Relaxed crystal structures

BiVO4 (I41/a), relaxed in r2SCANh:
{"group": "I4_1/a", "origin": 2, "cell": {"a": 5.106, "c": 11.599}, "sites": [["Bi", "4a", 0, 0.25, 0.125], ["V", "4b", 0, 0.25, 0.625], ["O", "16f", 0.1384, 0.0013, 0.7035]]}

Sr2Bi2O2Se3 (C2/m), relaxed in r2SCAN+rVV10:
{"group": "C2/m", "cell": {"a": 13.443, "b": 4.08, "c": 9.475, "beta": 122.88}, "sites": [["Sr", "4i", 0.1065, 0, 0.3985], ["Bi", "4i", 0.3087, 0, 0.8648], ["O", "4i", 0.3128, 0, 0.6482], ["Se", "2a", 0, 0, 0], ["Se", "4i", 0.3728, 0, 0.2857]]}

YBi2O4Br (P4/mmm), relaxed in r2SCAN+rVV10:
{"group": "P4/mmm", "cell": {"a": 3.867, "c": 9.142}, "sites": [["Y", "1a", 0, 0, 0], ["Bi", "2h", 0.5, 0.5, 0.2709], ["O", "4i", 0, 0.5, 0.1502], ["Br", "1b", 0, 0, 0.5]]}

Bi2WO6 (Aea2), relaxed in r2SCAN+rVV10:
{"group": "Aea2", "cell": {"a": 5.475, "b": 16.359, "c": 5.473}, "sites": [["Bi", "8b", 0.0221, 0.1726, 0], ["W", "4a", 0, 0, 0.4748], ["O", "8b", 0.0732, 0.1089, 0.4029], ["O", "8b", 0.2381, 0.2505, 0.7185], ["O", "8b", 0.2452, 0.4802, 0.1847]]}

SrBi2Ta2O9 (I4/mmm), relaxed in r2SCAN+rVV10:
{"group": "I4/mmm", "cell": {"a": 3.898, "c": 24.45}, "sites": [["Sr", "2a", 0, 0, 0], ["Bi", "4e", 0, 0, 0.2003], ["Ta", "4e", 0, 0, 0.4133], ["O", "2b", 0, 0, 0.5], ["O", "4d", 0, 0.5, 0.25], ["O", "4e", 0, 0, 0.3366], ["O", "8g", 0, 0.5, 0.0777]]}

PrBi2O4Br (P4/mmm), relaxed in r2SCAN+rVV10:
{"group": "P4/mmm", "cell": {"a": 3.947, "c": 9.248}, "sites": [["Pr", "1a", 0, 0, 0], ["Bi", "2h", 0.5, 0.5, 0.2763], ["O", "4i", 0, 0.5, 0.1609], ["Br", "1b", 0, 0, 0.5]]}

ErBi2O4I (P4/mmm), relaxed in r2SCAN+rVV10:
{"group": "P4/mmm", "cell": {"a": 3.876, "c": 9.552}, "sites": [["Er", "1a", 0, 0, 0], ["Bi", "2h", 0.5, 0.5, 0.2558], ["O", "4i", 0, 0.5, 0.1406], ["I", "1b", 0, 0, 0.5]]}
